Relaxed point defects in Cu3LaSe3 (Pnma)

Each is one defect in a periodic cell, named by the atoms that it adds and removes. Nearby atoms may have rearranged, and its site needn't be the most stable one. Unless it was free, the lattice is the bulk crystal's, which may come from another functional.

One interstitial H atom (Cu24HLa8Se24, charge +1), relaxed in r2SCAN:
57
Lattice="7.9977 0 6.8373 -7.9977 0 6.8373 0 -10.3262 6.8373" pbc="T T T"
Cu -0.861 -0.505 2.02
La 1.27 -2.742 3.843
Se -1.304 -4.557 4.478
Se -1.21 -0.674 4.497
Cu 0.793 -5.718 4.991
Se 2.784 -0.778 5.726
Se -5.242 -0.709 5.717
Se 2.708 -4.568 5.84
Se 0.15 -7.818 5.891
La -2.738 -2.622 6.416
La 5.286 -2.643 6.435
Cu -5.814 -2.574 7.218
Cu 2.228 -2.585 7.264
Se -0.104 -2.553 7.795
Se -2.677 -5.779 7.864
Cu -4.789 -0.477 8.198
Cu -4.782 -4.609 8.347
Cu 3.192 -0.462 8.332
Cu 3.231 -4.627 8.391
Cu -0.766 -4.628 8.738
Cu -0.818 -0.477 8.746
Se 1.268 -9.639 8.957
Se 1.325 -5.819 9.232
Se -4.125 -2.518 9.272
Se 3.899 -2.538 9.297
La -1.313 -7.634 9.837
Cu -1.801 -2.569 9.846
Cu 6.206 -2.616 9.901
H 1.564 -9.553 10.561
Cu -6.21 -7.762 10.664
Cu 1.755 -7.769 10.705
La 1.267 -2.619 10.655
Se -3.881 -7.774 11.208
Se 4.102 -7.802 11.232
Se -1.3 -4.526 11.279
Se -1.264 -0.705 11.325
Cu 0.807 -5.65 11.768
Cu -3.177 -5.696 12.149
Cu 0.812 -9.935 12.184
Cu -3.146 -9.845 12.151
Cu 4.861 -9.849 12.206
Cu 4.784 -5.717 12.163
Se 2.705 -4.521 12.639
Se 0.143 -7.745 12.705
Cu -2.175 -7.755 13.266
Cu 5.826 -7.75 13.285
La -5.181 -7.571 14.029
La 2.781 -7.664 14.133
Se -2.701 -9.611 14.733
Se -2.662 -5.793 14.711
Se -0.12 -2.551 14.671
Se 5.291 -9.62 14.761
Cu -0.773 -4.653 15.595
Se 1.283 -9.622 15.996
Se 1.331 -5.787 16.09
La -1.261 -7.724 16.7
Cu 0.842 -9.881 18.561

One interstitial H atom (Cu24HLa8Se24, charge -1), loosely relaxed in r2SCAN:
57
Lattice="7.9977 0 6.8373 -7.9977 0 6.8373 0 -10.3262 6.8373" pbc="T T T"
Cu -0.847 -0.512 1.911
La 1.249 -2.66 3.801
Se -1.284 -4.501 4.532
Se -1.294 -0.668 4.487
Cu 0.844 -5.712 4.94
Se 2.756 -4.499 5.717
Se -5.26 -0.669 5.734
Se 2.706 -0.705 5.744
Se 0.154 -7.765 5.941
La 5.204 -2.652 6.42
La -2.781 -2.537 6.432
Cu -5.883 -2.571 7.16
Cu 2.124 -2.583 7.171
Se -0.17 -2.573 7.809
Se -2.749 -5.848 7.928
Cu -4.863 -4.646 8.262
Cu 3.135 -4.614 8.259
Cu -4.859 -0.583 8.322
Cu 3.153 -0.519 8.339
Cu -0.845 -4.66 8.757
Cu -0.874 -0.508 8.799
Se 1.276 -9.683 9.067
Se 1.271 -5.847 9.05
Se -4.128 -2.622 9.274
Se 3.865 -2.586 9.266
La -1.26 -7.752 9.808
Cu -1.827 -2.596 9.892
Cu 6.167 -2.576 9.894
Cu 1.841 -7.766 10.482
Cu -6.194 -7.767 10.585
La 1.241 -2.531 10.634
Se -3.902 -7.761 11.177
Se 4.079 -7.75 11.295
Se -1.286 -4.515 11.326
Se -1.3 -0.683 11.36
Cu 0.904 -5.612 11.542
Cu 0.879 -9.909 11.576
Cu 4.809 -9.829 12.2
Cu 4.831 -5.689 12.249
Cu -3.037 -9.662 12.3
Cu -3.025 -5.883 12.32
Se 0.275 -7.755 12.433
Se 2.719 -4.467 12.568
Cu 5.809 -7.773 13.353
Cu -1.749 -7.77 13.72
La -5.127 -7.771 14.036
La 2.679 -7.766 14.126
Se 5.254 -9.685 14.747
Se -0.168 -2.602 14.653
Se -2.783 -9.729 14.77
H -0.548 -7.79 14.824
Se -2.771 -5.805 14.785
Cu -0.866 -4.659 15.653
Se 1.262 -9.723 16.049
Se 1.271 -5.786 16.063
La -1.286 -7.73 16.796
Cu 0.819 -9.821 18.61

One interstitial H atom (Cu24HLa8Se24, atomic moments summing to 0.8 μB), loosely relaxed in r2SCAN:
57
Lattice="7.9977 0 6.8373 -7.9977 0 6.8373 0 -10.3262 6.8373" pbc="T T T"
Cu -0.826 -0.508 1.898
La 1.269 -2.653 3.796
Se -1.264 -4.446 4.494
Se -1.22 -0.626 4.473
Cu 0.802 -5.703 4.881
Se 2.752 -0.786 5.717
Se -5.28 -0.722 5.727
Se 0.128 -7.802 5.774
Se 2.676 -4.549 5.804
La -2.735 -2.561 6.425
La 5.266 -2.644 6.437
Cu -5.801 -2.601 7.192
Cu 2.201 -2.609 7.239
Se -0.117 -2.609 7.819
Se -2.698 -5.883 7.895
Cu -4.794 -4.668 8.267
Cu -4.853 -0.499 8.319
Cu 3.198 -0.496 8.268
Cu 3.166 -4.654 8.386
Cu -0.807 -0.513 8.746
Cu -0.846 -4.676 8.77
Se 1.268 -9.621 9.114
Se 1.287 -5.859 9.234
Se -4.132 -2.593 9.248
Se 3.865 -2.558 9.292
La -1.252 -7.78 9.896
Cu -1.821 -2.597 9.856
Cu 6.188 -2.569 9.866
Cu -6.175 -7.771 10.611
Cu 2.022 -7.747 10.559
La 1.237 -2.674 10.672
Se 4.393 -7.744 11.099
Se -3.885 -7.773 11.218
Se -1.297 -4.547 11.305
Se -1.265 -0.742 11.323
Cu 0.781 -5.818 11.797
Cu 0.854 -9.723 11.857
H 2.051 -8.672 11.867
Cu -3.185 -9.868 12.146
Cu 4.83 -9.863 12.145
Cu -3.215 -5.679 12.183
Cu 4.866 -5.675 12.198
Se 2.702 -4.583 12.597
Se -0.106 -7.726 12.9
Cu 5.826 -7.789 13.249
Cu -2.387 -7.763 13.338
La 2.728 -7.728 13.931
La -5.326 -7.709 14.029
Se -0.112 -2.579 14.639
Se -2.74 -9.73 14.717
Se 5.294 -9.659 14.717
Se -2.745 -5.778 14.736
Cu -0.813 -4.654 15.589
Se 1.312 -9.668 15.968
Se 1.31 -5.81 16.024
La -1.118 -7.747 16.461
Cu 0.841 -9.887 18.512
